Relaxed surfaces of TaZrCo2 (P21/m)

Miller indices refer to the conventional cell with roughly a = 6.2 Å, b = 4.0 Å, c = 5.0 Å, beta = 108.1°. A slab's termination, or an adsorbate's site, needn't be the most stable one. Unless it was free, the lattice is the bulk crystal's, which may come from another functional.

A (001) slab (12 Co, 6 Ta and 6 Zr atoms), relaxed in PBEsol:
24
Lattice="3.946 0 0 0 6.2989 0 0 0 27.2203" pbc="T T F"
Zr 2.959 4.678 7.534
Ta 2.959 1.528 7.668
Co 0.986 0.079 7.976
Co 0.986 2.977 8.001
Co 2.959 0.056 9.637
Co 2.959 2.979 9.687
Ta 0.986 1.523 10.168
Zr 0.986 4.646 10.176
Ta 2.959 3.043 12.272
Zr 2.959 6.22 12.278
Co 0.986 1.613 12.719
Co 0.986 4.484 12.795
Co 2.959 1.602 14.425
Co 2.959 4.473 14.502
Ta 0.986 3.043 14.949
Zr 0.986 6.165 14.943
Zr 2.959 1.44 17.044
Ta 2.959 4.563 17.052
Co 0.986 3.107 17.533
Co 0.986 6.03 17.583
Co 2.959 3.11 19.219
Co 2.959 6.007 19.245
Ta 0.986 4.558 19.552
Zr 0.986 1.408 19.686

A (100) slab (12 Co, 6 Ta and 6 Zr atoms), relaxed in PBEsol:
24
Lattice="3.946 0 0 0 4.996 0 0 0 32.1363" pbc="T T F"
Zr 0.986 0.421 7.672
Co 0.986 2.842 8.524
Co 2.959 4.443 8.897
Ta 2.959 1.85 9.629
Ta 0.986 4.374 10.506
Co 0.986 1.846 11.175
Co 2.959 3.423 11.702
Zr 2.959 0.862 12.624
Zr 0.986 3.383 13.512
Co 0.986 0.827 14.455
Co 2.959 2.422 14.97
Ta 2.959 4.871 15.655
Ta 0.986 2.444 16.481
Co 0.986 4.893 17.166
Co 2.959 1.491 17.681
Zr 2.959 3.932 18.625
Zr 0.986 1.457 19.512
Co 0.986 3.892 20.434
Co 2.959 0.473 20.961
Ta 2.959 2.941 21.631
Ta 0.986 0.469 22.507
Co 0.986 2.872 23.239
Co 2.959 4.473 23.612
Zr 2.959 1.898 24.464

A (210) slab (20 Co, 10 Ta and 10 Zr atoms), relaxed in PBEsol:
40
Lattice="4.996 0 0 -1.9183 9.9136 0 0 0 25.5615" pbc="T T F"
Zr 0.363 1.299 7.718
Co -0.668 3.766 7.825
Ta -0.576 6.198 7.873
Co -1.604 8.565 7.89
Ta 1.787 4.165 8.288
Co 1.842 6.592 8.338
Zr 0.851 9.023 8.295
Co 2.779 1.834 8.433
Co 3.462 5.321 9.848
Co 4.392 0.502 9.928
Ta 4.4 3.017 10.112
Zr 3.428 7.965 10.263
Ta 1.799 0.995 10.567
Co 1.859 3.469 10.601
Zr 0.885 5.919 10.683
Co 0.876 8.61 10.918
Co 3.411 2.258 12.251
Ta 4.362 -0.001 12.432
Zr 3.376 4.92 12.543
Co 2.406 7.42 12.637
Co 1.831 0.332 12.924
Zr 0.861 2.832 13.018
Ta -0.124 7.752 13.129
Co 0.826 5.494 13.31
Co 1.443 9.055 14.643
Zr 3.352 1.832 14.878
Co 2.378 4.283 14.961
Ta 2.438 6.757 14.994
Zr -1.109 9.701 15.299
Ta -0.162 4.735 15.45
Co -0.155 7.249 15.633
Co 0.775 2.431 15.714
Co 1.458 5.918 17.128
Co 2.395 1.159 17.223
Ta 2.45 3.586 17.273
Zr 1.468 8.642 17.267
Ta -0.183 1.554 17.689
Co -0.091 3.986 17.737
Co -1.073 9.1 17.672
Zr -1.122 6.453 17.843

A (21-1) slab (20 Co, 10 Ta and 10 Zr atoms), relaxed in PBEsol:
40
Lattice="6.3664 0 0 -0.0305 7.8127 0 0 0 25.4731" pbc="T T F"
Zr 5.932 3.297 7.695
Co 0.833 0.849 7.844
Co 3.989 4.947 7.82
Ta 2.827 7.188 7.84
Co 1.491 5.023 8.239
Zr 2.675 2.582 8.273
Ta 5.892 6.497 8.302
Co 4.726 0.875 8.418
Co 1.55 7.032 9.814
Co 4.743 2.953 9.918
Ta 0.349 1.385 10.149
Zr 3.501 5.282 10.175
Ta 3.527 0.678 10.573
Zr 0.352 4.552 10.573
Co 5.487 6.956 10.658
Co 2.322 2.829 10.856
Co 5.532 1.113 12.324
Ta 4.349 3.28 12.445
Zr 1.124 7.205 12.423
Co 2.363 4.809 12.523
Co 3.032 1.142 12.95
Ta 1.046 2.671 13.028
Co 6.23 4.837 13.149
Zr 4.241 6.558 13.05
Co 3.074 3.121 14.617
Co 6.244 6.807 14.815
Zr 5.043 1.399 14.901
Ta 1.869 5.272 14.9
Zr 1.894 0.668 15.298
Ta 5.046 4.565 15.324
Co 0.653 2.998 15.555
Co 3.815 6.731 15.659
Co 0.67 5.076 17.055
Co 3.905 0.927 17.235
Zr 2.721 3.369 17.2
Ta 5.839 7.266 17.171
Co 4.562 5.101 17.629
Ta 2.538 6.575 17.633
Co 1.406 1.003 17.653
Zr 5.83 2.654 17.778
